Relaxed surfaces of BPH4F (P21/m)

Miller indices refer to the conventional cell with roughly a = 8.3 Å, b = 15.1 Å, c = 4.9 Å, beta = 93.8°. A slab's termination, or an adsorbate's site, needn't be the most stable one. Unless it was free, the lattice is the bulk crystal's, which may come from another functional.

A (100) slab (16 B, 16 F, 64 H and 16 P atoms), relaxed in r2SCAN+rVV10 with the first 50 atoms held:
112
Lattice="4.8135 0 0 0 14.79 0 0 0 28.8966" pbc="T T F"
H 1.498 0.345 11.115
H 1.498 7.05 11.115
B 2.051 3.697 11.812
H 4.478 8.368 11.77
H 4.478 13.817 11.77
H 2.707 9.657 11.947
F 0.902 11.092 11.944
H 2.707 12.528 11.947
P 3.131 2.114 12.023
P 3.131 5.281 12.023
B 2.095 0.487 12.153
B 2.095 6.908 12.153
P 3.229 8.443 12.405
P 3.229 13.742 12.405
H 1.236 3.697 12.695
H 1.367 0.559 13.109
H 4.021 2.238 13.103
H 4.021 5.157 13.103
H 1.367 6.836 13.109
B 0.671 11.092 13.335
F 4.106 11.092 13.582
H 3.58 8.689 13.735
H 3.58 13.496 13.735
F 1.23 9.935 13.894
F 1.23 12.25 13.894
F 2.33 2.54 15.002
F 2.33 4.855 15.002
H 4.794 1.294 15.162
H 4.794 6.101 15.162
F 4.268 3.697 15.315
B 2.889 3.697 15.562
H 2.193 7.954 15.787
H 4.353 9.633 15.794
H 4.353 12.552 15.794
H 2.193 14.231 15.787
H 2.324 11.092 16.202
P 0.331 1.048 16.492
P 0.331 6.347 16.492
B 1.466 7.882 16.744
B 1.466 14.303 16.744
H 0.854 2.262 16.949
H 0.854 5.133 16.949
P 0.43 9.508 16.874
P 0.43 12.676 16.874
F 2.659 3.697 16.953
H 3.896 0.973 17.127
H 3.896 6.422 17.127
B 1.509 11.092 17.085
H 2.063 7.74 17.782
H 2.063 14.445 17.782
F 3.953 2.542 6.947
F 3.953 4.853 6.947
H 1.604 1.377 6.979
H 1.604 6.018 6.979
F 1.015 3.697 7.534
H 1.062 9.567 7.521
H 1.062 12.618 7.521
B 4.429 3.697 7.566
H 3.718 7.98 7.601
H 3.718 14.205 7.601
H 3.735 11.092 7.809
P 1.896 1.076 8.309
P 1.896 6.319 8.309
B 2.984 7.889 8.551
P 1.924 9.495 8.632
P 1.924 12.69 8.632
B 2.984 14.296 8.551
B 2.99 11.092 8.758
H 0.627 0.993 8.9
H 2.444 2.238 8.854
F 4.019 3.697 8.927
H 2.444 5.157 8.854
H 0.627 6.402 8.9
H 3.582 7.791 9.593
H 3.582 14.394 9.593
H 0.972 9.429 9.669
H 0.972 12.756 9.669
H 3.572 11.092 9.816
H 1.572 3.697 10.704
H 4.052 1.995 10.963
H 4.052 5.4 10.963
H 4.322 9.39 17.934
H 4.322 12.795 17.934
H 1.989 11.092 18.192
H 4.802 3.697 19.081
H 2.589 2.034 19.228
H 2.589 5.361 19.228
H 4.792 0.396 19.303
H 4.792 6.999 19.303
H 2.934 8.388 19.997
H 1.116 9.633 20.042
F 4.355 11.092 19.969
H 1.116 12.552 20.042
H 2.934 13.797 19.997
B 0.57 3.697 20.138
B 0.576 0.494 20.345
P 1.636 2.1 20.265
P 1.636 5.295 20.265
B 0.576 6.901 20.345
P 1.664 8.471 20.588
P 1.664 13.714 20.588
H 4.639 3.697 21.088
H 4.656 0.585 21.295
H 4.656 6.81 21.295
B 3.945 11.092 21.331
H 2.499 2.172 21.375
H 2.499 5.223 21.375
F 2.545 11.092 21.363
H 1.956 8.772 21.918
F 4.421 9.937 21.95
F 4.421 12.248 21.95
H 1.956 13.413 21.918
